Relaxed structures: La2GaSi3

In La2GaSi3, a fraction x of the Si atoms was replaced by Ge. Every composition used one cell of 12 atoms with 6 of these sites, and the atoms and the lattice relaxed.

La2GaSi3 (C2), relaxed in r2SCAN (our DFT code):
{"group": "C2", "cell": {"a": 6.169, "b": 13.983, "c": 4.332, "beta": 134.59}, "sites": [["Ga", "2a", 0, 0.4144, 0], ["La", "2a", 0, 0.0007, 0], ["La", "2b", 0, 0.7452, 0.5], ["Si", "2a", 0, 0.5857, 0], ["Si", "2b", 0, 0.1624, 0.5], ["Si", "2b", 0, 0.3295, 0.5]]}

La2GaSi3 (C2), relaxed in PBEsol (our DFT code):
{"group": "C2", "cell": {"a": 6.047, "b": 14.003, "c": 4.264, "beta": 134.83}, "sites": [["Ga", "2a", 0, 0.4142, 0], ["La", "2a", 0, 0.0012, 0], ["La", "2b", 0, 0.7449, 0.5], ["Si", "2a", 0, 0.5849, 0], ["Si", "2b", 0, 0.1628, 0.5], ["Si", "2b", 0, 0.3298, 0.5]]}

La2GaSi3 (started in C2), relaxed in vdW-DF2 (VASP):
{"group": "Imm2", "cell": {"a": 4.493, "b": 4.529, "c": 14.265}, "sites": [["Ga", "2b", 0, 0.5, 0.586], ["La", "2a", 0, 0, 0.7548], ["La", "2b", 0, 0.5, 0.9997], ["Si", "2a", 0, 0, 0.1709], ["Si", "2a", 0, 0, 0.3372], ["Si", "2b", 0, 0.5, 0.4135]]}

La2GaSi3 (C2), relaxed in r2SCAN+SOC (our DFT code):
{"group": "C2", "cell": {"a": 6.17, "b": 13.975, "c": 4.331, "beta": 134.57}, "sites": [["Ga", "2a", 0, 0.4145, 0], ["La", "2a", 0, 0.0006, 0], ["La", "2b", 0, 0.7452, 0.5], ["Si", "2a", 0, 0.5858, 0], ["Si", "2b", 0, 0.1623, 0.5], ["Si", "2b", 0, 0.3295, 0.5]]}

La2GaSi3 (C2), relaxed in HSE06 (our DFT code):
{"group": "C2", "cell": {"a": 6.134, "b": 13.987, "c": 4.302, "beta": 134.51}, "sites": [["Ga", "2a", 0, 0.4146, 0], ["La", "2a", 0, 0.0012, 0], ["La", "2b", 0, 0.7448, 0.5], ["Si", "2a", 0, 0.586, 0], ["Si", "2b", 0, 0.1621, 0.5], ["Si", "2b", 0, 0.329, 0.5]]}

La4Ga2Si5Ge (C2), relaxed in PBEsol (our DFT code):
{"group": "C2", "cell": {"a": 6.08, "b": 14.04, "c": 6.079, "beta": 91.02}, "sites": [["Ga", "2a", 0, 0.4118, 0], ["Ga", "2b", 0, 0.9147, 0.5], ["Ge", "2a", 0, 0.5849, 0], ["La", "2a", 0, 0.0006, 0], ["La", "2b", 0, 0.5008, 0.5], ["La", "4c", 0.2496, 0.2457, 0.7491], ["Si", "2b", 0, 0.0848, 0.5], ["Si", "4c", 0.2441, 0.1636, 0.2556], ["Si", "4c", 0.2491, 0.8297, 0.7493]]}

La4Ga2Si5Ge (C2), relaxed in HSE06 (our DFT code):
{"group": "C2", "cell": {"a": 6.168, "b": 14.03, "c": 6.166, "beta": 91.53}, "sites": [["Ga", "2a", 0, 0.4121, 0], ["Ga", "2b", 0, 0.9151, 0.5], ["Ge", "2a", 0, 0.5859, 0], ["La", "2a", 0, 0.0005, 0], ["La", "2b", 0, 0.5008, 0.5], ["La", "4c", 0.2496, 0.2457, 0.7492], ["Si", "2b", 0, 0.0858, 0.5], ["Si", "4c", 0.2436, 0.163, 0.2564], ["Si", "4c", 0.2494, 0.829, 0.7493]]}

La4Ga2Si3Ge3 (C2), relaxed in PBEsol (our DFT code):
{"group": "C2", "cell": {"a": 6.12, "b": 14.18, "c": 6.117, "beta": 91.03}, "sites": [["Ga", "4c", 0.2455, 0.1631, 0.7457], ["Ge", "2a", 0, 0.5804, 0], ["Ge", "4c", 0.2488, 0.8345, 0.2506], ["La", "2a", 0, 0.9956, 0], ["La", "2b", 0, 0.4957, 0.5], ["La", "4c", 0.25, 0.7511, 0.7498], ["Si", "2a", 0, 0.412, 0], ["Si", "2b", 0, 0.0795, 0.5], ["Si", "2b", 0, 0.9152, 0.5]]}

La4Ga2Si3Ge3 (C2), relaxed in vdW-DF2 (VASP):
{"group": "C2", "cell": {"a": 6.464, "b": 14.616, "c": 6.467, "beta": 91.14}, "sites": [["Ga", "4c", 0.2435, 0.1621, 0.7438], ["Ge", "2a", 0, 0.5798, 0], ["Ge", "4c", 0.2487, 0.8354, 0.251], ["La", "2a", 0, 0.9959, 0], ["La", "2b", 0, 0.4961, 0.5], ["La", "4c", 0.2497, 0.7505, 0.75], ["Si", "2a", 0, 0.4117, 0], ["Si", "2b", 0, 0.0789, 0.5], ["Si", "2b", 0, 0.9172, 0.5]]}

La4Ga2Si3Ge3 (C2), relaxed in r2SCAN+SOC (our DFT code):
{"group": "C2", "cell": {"a": 6.247, "b": 14.122, "c": 6.245, "beta": 91.34}, "sites": [["Ga", "4c", 0.2451, 0.1629, 0.7456], ["Ge", "2a", 0, 0.5803, 0], ["Ge", "4c", 0.249, 0.8353, 0.2506], ["La", "2a", 0, 0.9958, 0], ["La", "2b", 0, 0.496, 0.5], ["La", "4c", 0.2497, 0.7505, 0.7501], ["Si", "2a", 0, 0.4115, 0], ["Si", "2b", 0, 0.0796, 0.5], ["Si", "2b", 0, 0.9148, 0.5]]}

La4Ga2Si3Ge3 (C2), relaxed in HSE06 (our DFT code):
{"group": "C2", "cell": {"a": 6.22, "b": 14.132, "c": 6.217, "beta": 91.43}, "sites": [["Ga", "4c", 0.2455, 0.6631, 0.2459], ["Ge", "2b", 0, 0.08, 0.5], ["Ge", "4c", 0.2489, 0.3355, 0.7506], ["La", "2a", 0, 0.9956, 0], ["La", "2b", 0, 0.4954, 0.5], ["La", "4c", 0.2499, 0.2512, 0.2498], ["Si", "2a", 0, 0.4146, 0], ["Si", "2a", 0, 0.5791, 0], ["Si", "2b", 0, 0.9114, 0.5]]}

La4Ga2SiGe5 (C2), unstable to distortion according to a learned potential, relaxed in PBEsol (our DFT code):
{"group": "C2", "cell": {"a": 6.113, "b": 14.535, "c": 6.113, "beta": 91.11}, "sites": [["Ga", "4c", 0.2486, 0.6646, 0.249], ["Ge", "2a", 0, 0.5789, 0], ["Ge", "2b", 0, 0.0828, 0.5], ["Ge", "2b", 0, 0.9133, 0.5], ["Ge", "4c", 0.2438, 0.3325, 0.7563], ["La", "2a", 0, 0.9952, 0], ["La", "2b", 0, 0.4953, 0.5], ["La", "4c", 0.2497, 0.2511, 0.2499], ["Si", "2a", 0, 0.4136, 0]]}

La4Ga2SiGe5 (C2), unstable to distortion according to a learned potential, relaxed in HSE06 (our DFT code):
{"group": "C2", "cell": {"a": 6.267, "b": 14.268, "c": 6.266, "beta": 91.57}, "sites": [["Ga", "4c", 0.2485, 0.6641, 0.2498], ["Ge", "2a", 0, 0.5794, 0], ["Ge", "2b", 0, 0.0828, 0.5], ["Ge", "2b", 0, 0.9115, 0.5], ["Ge", "4c", 0.2433, 0.3346, 0.757], ["La", "2a", 0, 0.9949, 0], ["La", "2b", 0, 0.4953, 0.5], ["La", "4c", 0.2494, 0.2511, 0.2496], ["Si", "2a", 0, 0.4123, 0]]}

La2GaGe3 (C2), relaxed in r2SCAN (our DFT code):
{"group": "C2", "cell": {"a": 6.304, "b": 14.37, "c": 4.381, "beta": 134.02}, "sites": [["Ga", "2a", 0, 0.4141, 0], ["Ge", "2a", 0, 0.5829, 0], ["Ge", "2b", 0, 0.1626, 0.5], ["Ge", "2b", 0, 0.3327, 0.5], ["La", "2a", 0, 0.9999, 0], ["La", "2b", 0, 0.7456, 0.5]]}

La2GaGe3 (C2), relaxed in PBEsol (our DFT code):
{"group": "C2", "cell": {"a": 6.115, "b": 14.707, "c": 4.264, "beta": 134.2}, "sites": [["Ga", "2a", 0, 0.5851, 0], ["Ge", "2a", 0, 0.4191, 0], ["Ge", "2b", 0, 0.668, 0.5], ["Ge", "2b", 0, 0.8361, 0.5], ["La", "2a", 0, 0.9997, 0], ["La", "2b", 0, 0.2542, 0.5]]}

La2GaGe3 (C2), relaxed in vdW-DF2 (VASP) (doubtful: it relaxed to a cell whose proportions differ from the given one's by over 8%):
{"group": "C2", "cell": {"a": 6.347, "b": 15.944, "c": 4.429, "beta": 134.22}, "sites": [["Ga", "2b", 0, 0.4157, 0.5], ["Ge", "2a", 0, 0.1656, 0], ["Ge", "2a", 0, 0.3312, 0], ["Ge", "2b", 0, 0.5777, 0.5], ["La", "2a", 0, 0.7456, 0], ["La", "2b", 0, 0.002, 0.5]]}

La2GaGe3 (C2), relaxed in r2SCAN+SOC (our DFT code):
{"group": "C2", "cell": {"a": 6.308, "b": 14.345, "c": 4.386, "beta": 134.04}, "sites": [["Ga", "2a", 0, 0.4139, 0], ["Ge", "2a", 0, 0.5831, 0], ["Ge", "2b", 0, 0.1625, 0.5], ["Ge", "2b", 0, 0.3328, 0.5], ["La", "2a", 0, 0.9999, 0], ["La", "2b", 0, 0.7456, 0.5]]}

La2GaGe3 (C2), relaxed in HSE06 (our DFT code):
{"group": "C2", "cell": {"a": 6.282, "b": 14.376, "c": 4.366, "beta": 133.99}, "sites": [["Ga", "2b", 0, 0.4142, 0.5], ["Ge", "2a", 0, 0.1623, 0], ["Ge", "2a", 0, 0.3324, 0], ["Ge", "2b", 0, 0.5833, 0.5], ["La", "2a", 0, 0.7453, 0], ["La", "2b", 0, 0.0003, 0.5]]}
